Relaxed structures: amorphous Ge52Ti30Hf18 oxide

A learned potential made each cell by melting and quenching, and DFT then relaxed it at 0 K.

A cell of the glass, with its volume free (Ge17Hf6O66Ti10), relaxed in r2SCAN+rVV10:
99
Lattice="11.0667 0 0 0 11.0667 0 0 0 11.0667" pbc="T T T"
O 3.712 9.504 0.006
Ti 7.263 6.71 0.178
O 1.283 7.169 0.239
O 5.744 3.138 0.62
O 10.634 5.194 0.579
Ti 9.595 2.003 0.928
Ge 4.316 2.138 0.996
O 8.502 3.627 1.003
Ge 0.909 4.096 1.127
O 0.261 2.5 1.345
O 4.02 6.953 1.284
O 8.125 7.908 1.329
O 6.576 5.577 1.415
O 4.784 0.563 1.594
Ge 3.586 10.329 1.56
O 1.964 10.844 1.979
Hf 0.567 7.029 2.085
O 3.387 2.971 2.174
Ge 7.175 4.081 2.176
O 8.715 1.312 2.33
O 11.037 8.881 2.438
O 1.271 4.987 2.608
Ge 7.529 8.49 2.833
O 4.11 9.32 2.845
O 6.57 2.645 2.982
Ti 4.179 7.117 3.08
O 7.072 10.145 3.132
Ge 0.858 10.187 3.211
O 2.153 7.398 3.271
O 10.29 6.032 3.431
O 6.004 7.756 3.37
Ti 7.354 1.011 3.51
O 10.986 0.538 3.619
O 7.667 4.928 3.668
O 4.251 5.439 3.655
Hf 3.507 3.669 3.997
O 10.084 3.307 4.124
O 8.576 7.925 4.122
Ge 8.694 6.2 4.203
Ti 0.171 4.644 4.442
O 5.644 0.542 4.463
Hf 5.334 9.545 4.506
O 1.573 3.553 4.556
Ge 10.194 1.614 4.727
O 1.474 9.583 4.748
O 8.511 1.076 4.942
O 3.977 7.933 4.931
O 2.913 1.693 5.024
Ge 2.185 7.986 5.098
O 5.015 3.052 5.164
O 1.19 6.467 5.48
Ti 4.518 1.239 5.763
O 9.043 5.712 5.848
O 6.686 9.046 5.848
O 4.194 10.386 6.094
O 0.081 1.845 6.197
Ti 1.946 2.803 6.393
O 3.08 4.304 6.38
O 0.192 4.421 6.528
O 8.519 2.958 6.904
O 2.329 8.229 6.923
Ge 8.187 4.71 7.011
O 5.931 1.915 7.099
Hf 4.894 3.787 7.114
O 6.501 4.991 7.058
Ge 0.665 6.076 7.144
O 3.469 1.97 7.377
Ge 3.558 9.36 7.431
O 10.582 7.295 7.599
Ge 6.635 9.096 7.562
Ti 7.491 1.391 7.873
Hf 10.364 2.93 7.979
O 7.766 7.895 8.148
O 5.022 8.678 8.146
O 7.135 10.697 8.107
O 9.489 1.052 8.245
O 1.284 2.684 8.212
O 9.352 4.823 8.399
O 2.917 10.496 8.527
O 1.294 5.549 8.683
Ti 9.399 7.787 8.863
Hf 2.424 1.207 9.097
O 4.821 3.896 9.105
O 9.874 9.427 9.347
O 7.212 2.261 9.437
Ge 10.141 0.055 9.576
O 3.475 6.877 9.648
O 0.714 0.506 9.778
O 10.062 3.076 10.05
Ge 6.214 3.578 10.048
O 7.325 4.949 10.122
Ge 2.032 6.037 10.196
O 9.023 6.685 10.323
Ti 9.274 4.672 10.439
O 3.455 1.77 10.622
O 5.992 7.754 10.574
Ge 4.264 7.852 10.875
O 9.269 0.542 10.996
O 2.16 4.446 10.993

A cell of the glass, with its volume free (Ge17Hf6O66Ti10), relaxed in r2SCAN+rVV10:
99
Lattice="11.0783 0 0 0 11.0783 0 0 0 11.0783" pbc="T T T"
O 4.093 1.337 0.002
O 9.392 1.016 0.08
O 2.293 3.561 0.125
O 4.435 9.64 0.42
O 7.979 3.444 0.639
Ge 6.876 4.798 0.586
Ti 5.265 0.364 0.784
O 5.202 4.344 0.76
Ge 10.933 0.758 0.953
O 0.069 5.231 0.961
Ti 7.909 1.676 1.118
Ge 1.031 3.697 1.245
O 9.057 7.264 1.436
O 6.297 8.138 1.464
Ti 10.018 8.871 1.532
O 0.099 2.327 1.732
O 6.052 1.829 1.798
O 0.55 7.843 1.798
O 7.272 5.672 2.068
Ge 4.876 8.921 2.117
O 10.644 10.627 2.198
O 3.411 7.982 2.342
Ge 7.653 7.617 2.437
O 5.025 10.66 2.605
O 8.542 1.123 2.679
Ti 0.401 6.363 2.696
O 1.406 4.498 2.805
O 8.547 9.221 2.806
O 3.494 2.858 3.154
Ti 5.301 2.639 3.309
O 9.181 3.82 3.365
Ti 7.813 4.912 3.7
O 9.995 6.663 3.763
Ti 9.086 10.825 3.887
O 6.335 3.996 3.978
Ge 3.003 7.783 4.036
O 5.383 8.734 3.964
Ge 2.219 3.533 4.113
O 1.658 6.632 4.069
O 7.235 6.928 4.105
O 5.458 1.486 4.567
O 0.929 2.498 4.623
O 2.268 9.201 4.748
O 10.423 9.683 4.738
Hf 5.61 10.598 4.806
O 7.602 10.628 4.811
Hf 10.181 3.155 4.968
O 4.142 6.849 5.008
Ge 5.828 7.381 5.218
O 9.681 1.17 5.273
O 2.785 4.491 5.434
O 0.025 4.99 5.511
O 8.568 5.034 5.523
Ti 10.013 6.55 5.558
Ti 0.723 9.296 5.734
O 0.442 7.445 6.237
O 4.172 10.536 6.166
Ti 1.744 5.757 6.252
O 6.277 8.824 6.281
O 8.829 7.695 6.365
O 6.154 6.182 6.535
Ge 7.411 5.054 6.883
O 9.925 3.038 7.019
O 6.93 3.406 6.984
O 0.635 10.633 6.977
Ge 7.802 8.817 7.171
Hf 9.962 0.854 7.302
O 5.962 0.942 7.41
O 2.784 6.727 7.401
O 8.427 10.387 7.538
Ge 4.465 0.081 7.757
O 1.215 4.76 7.759
O 8.516 5.553 8.144
Ge 0.105 3.513 8.194
O 0.538 1.837 8.321
Ge 6.824 2.205 8.257
O 3.131 0.941 8.449
O 8.402 1.502 8.659
O 7.782 8.334 8.932
O 5.105 9.935 8.892
Hf 1.396 0.025 9.046
Ge 3.086 6.204 9.044
O 10.396 10.824 9.044
O 3.804 4.64 9.075
O 2.367 9.394 9.358
Ge 8.33 6.713 9.455
O 5.963 2.818 9.611
O 10.644 4.106 9.757
O 4.247 7.299 9.815
Hf 8.579 10.641 9.768
O 10 6.922 9.928
Ge 3.973 9.013 9.879
O 1.661 6.401 10.085
Ge 0.102 5.703 10.296
O 7.081 6.001 10.418
Hf 4.195 3.317 10.476
O 1.171 0.439 10.978
O 9.451 9.423 11.045
O 6.983 0.281 11.062

A cell of the glass, with its volume free (Ge18Hf6O68Ti10), relaxed in r2SCAN+rVV10:
102
Lattice="11.0899 0 0 0 11.0899 0 0 0 11.0899" pbc="T T T"
Ti 3.941 2.273 0.011
O 8.553 4.078 0.008
O 8.725 7.12 0.133
O 0.174 3.212 0.175
O 4.166 6.403 0.15
O 0.641 6.943 0.564
O 5.678 8.846 0.597
O 9.622 0.107 0.687
Hf 2.361 5.858 0.841
O 1.07 10.486 0.948
O 5.427 2.605 1.02
Ti 10.234 7.807 1.016
O 2.878 1.656 1.286
O 6.551 6.277 1.359
Hf 8.356 5.159 1.548
Ge 0.529 3.235 1.888
O 1.741 4.428 2.146
O 3.445 9.98 2.11
Ti 10.534 11.017 2.243
O 9.612 6.551 2.345
O 2.727 7.154 2.322
O 9.999 9.105 2.333
Ti 2.355 0.328 2.449
O 0.574 1.572 2.444
Ge 6.162 2.59 2.577
O 7.342 3.841 2.667
O 10.136 3.973 2.711
Ge 5.914 6.549 2.997
Ge 3.461 8.51 3.053
O 6.451 0.888 3.184
O 4.892 5.204 3.328
O 9.314 0.598 3.448
O 5.162 8.078 3.409
O 0.929 10.506 3.538
O 3.223 0.739 4.01
O 5.003 2.718 3.968
O 7.326 6.797 3.961
Hf 9.307 7.793 3.952
O 7.823 9.418 4.02
Ge 7.805 0.075 4.076
Ge 10.163 4.253 4.492
O 11.088 8.132 4.65
O 2.811 8.781 4.67
Ti 4.848 0.731 4.767
Ge 4.88 4.276 4.824
Ge 1.169 9.347 4.858
O 9.796 5.897 4.969
O 5.331 10.137 5.031
O 8.806 3.322 5.108
O 0.521 3.659 5.266
Hf 6.477 8.396 5.38
O 7.357 0.665 5.69
O 3.526 4.871 5.738
O 8.583 7.865 5.897
O 6.187 4.246 5.951
O 5.366 6.947 6.089
O 4.621 1.497 6.406
Ge 7.817 3.921 6.437
O 0.883 9.893 6.499
Ge 9.473 6.629 6.818
O 10.794 1.262 6.901
Ge 4.058 6.148 6.89
Ti 0.831 3.122 6.997
O 6.799 9.247 7.127
O 2.099 1.699 7.319
O 8.388 5.316 7.304
O 0.085 6.585 7.295
O 2.922 7.445 7.26
Ge 7.107 10.928 7.264
Ge 1.142 0.206 7.507
O 7.84 2.55 7.525
Ge 9.396 1.779 7.927
O 1.886 4.207 7.896
O 2.964 10.63 7.902
O 8.626 0.101 8.146
Ti 4.051 1.192 8.097
O 10.403 3.374 8.09
O 5.816 0.316 8.377
O 4.424 5.365 8.41
Ti 3.185 8.85 8.377
O 9.302 7.562 8.479
O 3.92 2.754 9.036
O 0.524 0.082 9.181
Ge 3.073 4.523 9.18
Hf 0.343 6.969 9.228
O 4.695 8.867 9.214
O 1.781 8.714 9.605
O 9.354 1.825 9.722
O 6.603 6.901 9.654
Ge 8.104 7.817 9.689
O 10.426 5.417 9.804
O 2.027 5.946 9.775
O 7.673 9.525 9.907
Ti 10.02 3.721 10.074
O 4.152 0.578 10.25
Ti 8.573 0.18 10.314
Hf 5.668 10.325 10.325
O 10.476 8.84 10.424
Ge 0.768 9.963 10.424
O 3.106 4.005 10.912
O 7.024 0.629 10.961
Ge 5.627 7.214 11.077

A cell of the glass, with its volume free (Ge17Hf6O66Ti10), relaxed in r2SCAN+rVV10:
99
Lattice="10.8021 0 0 0 10.8021 0 0 0 10.8021" pbc="T T T"
O 6.028 1.478 0.09
O 4.697 7.664 0.101
O 4.347 10.401 0.112
Ge 1.463 2.493 0.174
Ge 4.596 2.579 0.221
O 10.253 8.915 0.212
O 1.756 6.446 0.417
Ge 3.477 8.915 0.392
O 3.034 1.904 0.627
O 7.818 7.85 0.705
O 9.101 0.98 1.26
Ti 9.033 9.735 1.263
Ti 7.132 2.784 1.447
O 5.516 3.58 1.373
O 0.454 2.369 1.561
O 6.558 10.041 1.662
O 2.683 8.878 1.929
Ge 1.521 6.317 2.139
O 10.634 10.211 2.264
O 0.646 4.778 2.372
Ge 7.923 7.242 2.351
O 9.11 6.009 2.53
Ti 10.529 1.21 2.746
O 8.184 3.581 2.655
O 6.364 6.683 2.838
O 4.186 0.465 2.901
O 3.076 5.966 2.863
O 8.606 8.78 2.932
O 6.684 1.656 3.006
Ge 5.866 0.061 3.07
O 2.982 3.109 3.073
Ti 9.902 4.533 3.191
O 0.686 7.448 3.15
Hf 1.352 9.313 3.369
O 1.486 0.74 3.498
Ge 3.05 1.51 3.749
O 10.005 2.686 3.918
O 8.84 0.513 3.969
Ge 3.201 4.614 3.962
Ti 8.167 2.155 4.194
O 4.907 4.638 4.312
O 6.409 10.002 4.444
Ti 6.118 5.938 4.493
O 2.589 9.409 4.924
Hf 8.257 9.411 4.942
O 10.623 9.635 4.918
O 7.581 4.905 5.006
O 10.263 5.159 4.984
O 8.061 7.399 5.094
O 1.994 4.58 5.237
O 3.514 1.555 5.405
O 5.26 7.186 5.51
Ge 8.814 5.958 5.805
O 7.499 2.067 5.851
Ge 0.922 5.76 6.102
O 2.169 6.986 6.324
Ge 2.463 8.695 6.478
Ge 10.744 10.488 6.472
O 10.26 6.903 6.615
O 0.136 1.394 6.672
O 9.028 10.069 6.732
Ge 3.876 2.317 6.924
O 4.49 3.956 6.855
Ge 5.453 8.185 6.924
O 6.889 9.206 6.862
Ge 6.812 1.983 7.439
O 3.949 8.974 7.357
O 1.15 9.533 7.424
O 5.211 1.314 7.503
O 8.47 5.442 7.509
O 0.764 4.838 7.655
O 2.499 2.222 7.935
Hf 0.628 2.799 8.027
O 5.736 6.922 8.138
O 6.802 3.56 8.208
Ti 8.032 9.755 8.399
O 7.715 0.914 8.482
Hf 5.051 4.93 8.463
Ti 9.613 6.634 8.487
O 9.427 2.97 8.61
O 3.261 5.862 8.905
O 8.403 7.953 8.87
O 9.948 10.386 8.915
O 0.525 7.287 8.986
Ge 8.183 4.259 9.232
O 6.248 9.356 9.336
Ti 1.663 5.747 9.534
Ti 0.475 9.102 9.508
O 4.369 3.522 9.636
O 0.503 1.542 9.801
O 6.74 5.367 9.84
O 9.453 5.42 9.815
Hf 9.209 1.329 9.966
O 1.355 3.92 9.968
Hf 6.465 7.384 10.066
O 2.143 9.217 10.053
O 8.031 10.399 10.445
O 8.132 3.068 10.675
Ge 6.101 10.476 10.766

A cell of the glass, with its volume free (Ge17Hf6O66Ti10), relaxed in r2SCAN+rVV10:
99
Lattice="10.9004 0 0 0 10.9004 0 0 0 10.9004" pbc="T T T"
O 4.959 3.462 0.159
O 7.619 3.881 0.178
Ti 1.06 8.996 0.163
O 1.33 3.838 0.317
O 2.789 8.512 0.265
Ti 9.867 6.805 0.546
O 8.608 10.558 0.499
Ti 4.378 1.41 0.624
O 3.594 5.422 0.658
O 6.017 8.547 0.695
O 6.37 1.44 0.879
Ge 7.002 5.37 0.853
Ge 4.337 8.878 1.109
O 4.195 10.621 1.199
O 8.252 6.492 1.29
O 1.199 10.844 1.384
O 0.001 8.201 1.483
Ge 7.57 0.446 1.686
Ti 4.236 4.217 1.832
O 0.064 5.878 1.89
O 3.683 2.356 1.99
Ge 0.969 4.374 1.971
O 5.881 5.119 2.14
O 8.557 1.678 2.402
O 0.283 2.836 2.459
O 4.298 7.884 2.527
O 6.836 10.192 2.726
O 2.465 4.638 2.897
Ge 9.814 2.265 3.396
Ti 0.187 7.545 3.432
Hf 1.449 10.892 3.445
O 0.383 9.295 3.68
O 3.041 9.816 3.771
O 4.877 3.796 3.855
O 1.991 7.305 4.184
Ti 3.762 8.265 4.205
O 10.668 1.037 4.327
O 5.266 1.062 4.323
O 9.101 3.566 4.286
O 9.539 7.447 4.258
O 0.442 5.394 4.386
O 7.069 6.225 4.362
Ge 6.344 10.587 4.375
O 2.45 1.487 4.484
Ge 5.652 5.282 4.538
O 4.148 6.248 4.62
Ti 4 2.31 4.75
Ti 2.369 5.474 4.68
O 5.451 9.179 4.941
O 7.858 10.87 5.199
Ge 10.175 4.473 5.349
O 2.906 3.856 5.609
Hf 8.314 7.008 5.784
O 0.393 3.26 5.966
O 1.213 10.412 5.995
Ti 0.49 1.273 6.157
O 5.839 4.862 6.254
O 3.44 8.344 6.273
O 9.156 5.333 6.419
O 4.682 2.231 6.665
O 7.465 2.49 6.68
O 1.797 5.664 6.723
O 6.848 7.746 6.909
Ge 6.042 3.368 7.043
Ge 2.268 9.483 6.986
Hf 7.974 0.644 7.064
O 9.991 1.068 7.112
O 9.584 8.032 7.133
Hf 5.358 8.946 7.127
Ge 1.858 3.739 7.162
O 1.897 1.85 7.313
O 6.249 10.669 7.364
O 3.472 10.476 7.786
Ge 2.454 6.744 7.962
O 1.595 8.279 8.086
Hf 3.664 1.494 8.327
O 4.146 6.45 8.26
O 0.506 3.842 8.38
O 3.221 3.652 8.485
Ge 9.409 8.477 8.749
O 9.029 10.235 8.725
O 5.962 3.809 8.755
O 5.293 8.682 9.101
O 7.934 1.605 9.297
O 2.009 5.923 9.521
O 5.137 1.411 9.646
Hf 4.215 4.999 9.698
Ge 0.721 4.722 9.823
O 8.15 7.757 9.792
O 0.832 10.344 9.809
Ge 9.168 0.57 10.008
O 10.628 8.035 9.986
Ge 6.413 7.837 10.053
Ti 6.612 2.656 10.167
O 2.707 1.474 10.302
O 10.108 5.451 10.295
O 6.06 6.082 10.344
O 10.477 1.676 10.462
Ge 1.131 0.903 10.765

A cell of the glass, with its volume free (Ge18Hf6O68Ti10), relaxed in r2SCAN+rVV10:
102
Lattice="11.1987 0 0 0 11.1987 0 0 0 11.1987" pbc="T T T"
Hf 4.259 7.21 0.028
O 8.235 7.42 0.127
Hf 7.829 3.066 0.193
O 3.547 5.293 0.152
O 1.127 3.269 0.318
Ge 1.023 10.609 0.352
O 5.867 3.206 0.537
Ge 9.302 6.132 0.626
O 10.783 7.039 0.596
O 2.469 7.724 0.63
Ti 6.953 8.508 0.637
O 7.807 10.109 0.633
O 10.635 10.904 1.012
O 4.827 9.025 1.134
O 5.788 6.57 1.225
O 4.742 0.644 1.479
O 2.163 10.414 1.685
Ti 1.932 3.961 1.832
Ge 3.955 10.325 1.847
O 3.713 3.374 1.919
O 8.239 3.199 2.108
O 1.213 5.601 2.095
O 9.114 5.865 2.355
Ge 4.581 2.012 2.622
O 7.128 8.131 2.654
Ge 6.06 6.674 2.948
O 1.104 8.269 3.073
O 1.194 3.092 3.176
Ge 8.279 4.547 3.184
Ge 1.135 6.564 3.535
O 6.024 2.042 3.64
O 6.658 5.166 3.553
O 3.672 9.964 3.565
O 0.628 0.141 3.767
O 3.419 1.418 3.758
O 9.198 9.607 3.948
Ti 1.666 9.738 3.926
O 4.831 7.333 3.951
Ge 7.618 9.004 4.13
O 2.552 6.008 4.403
O 6.343 10.228 4.416
O 8.443 0.927 4.499
Hf 1.695 1.776 4.574
O 9.02 4.322 4.748
O 11.036 6.347 4.678
Ti 6.741 0.904 4.879
Hf 10.117 11.064 4.979
O 7.486 7.625 5.201
O 2.662 8.675 5.282
Ti 3.769 6.904 5.399
O 0.414 9.502 5.441
Ti 4.345 10.005 5.365
O 2.496 0.026 5.721
O 11.154 1.638 5.846
Ti 10.069 5.356 5.825
O 5.088 0.287 6.122
O 2.284 2.964 6.12
O 4.604 5.663 6.353
O 4.835 8.621 6.424
O 7.097 1.504 6.711
Ge 1.345 8.625 6.729
O 11.034 4.233 6.837
O 9.46 10.706 6.789
O 2.039 6.972 6.927
Ge 7.821 7.474 6.938
O 9.258 6.518 6.981
O 7.392 4.279 7.335
Ge 11.141 2.555 7.371
O 4.906 3.106 7.461
Ge 2.2 11.194 7.483
Ti 3.084 3.167 7.662
Ti 5.727 4.95 7.739
O 7.487 8.983 7.743
O 6.463 6.705 7.798
O 2.514 9.521 7.82
Ti 7.946 2.647 7.855
O 11.144 8.639 7.873
Hf 5.449 1.106 7.995
O 0.549 0.293 8.06
O 3.331 1.174 8.088
Ge 10.423 10.219 8.142
O 9.68 2.282 8.268
O 3.035 4.841 8.347
Hf 5.592 8.673 8.397
Ge 2.491 6.451 8.547
O 1.266 2.764 8.63
O 5.363 10.564 8.848
O 6.891 2.164 9.224
O 3.86 7.396 9.158
O 5.555 4.84 9.562
O 1.108 6.507 9.586
O 9.49 10.312 9.594
O 3.575 2.768 10.028
Ge 1.86 2.338 10.276
O 5.944 8.163 10.316
O 0.819 9.275 10.447
O 1.789 0.63 10.549
Ge 4.614 4.012 10.828
O 8.867 4.697 10.923
Ge 0.978 7.589 10.957
O 8.837 1.446 11.11
Ge 9.189 10.97 11.18
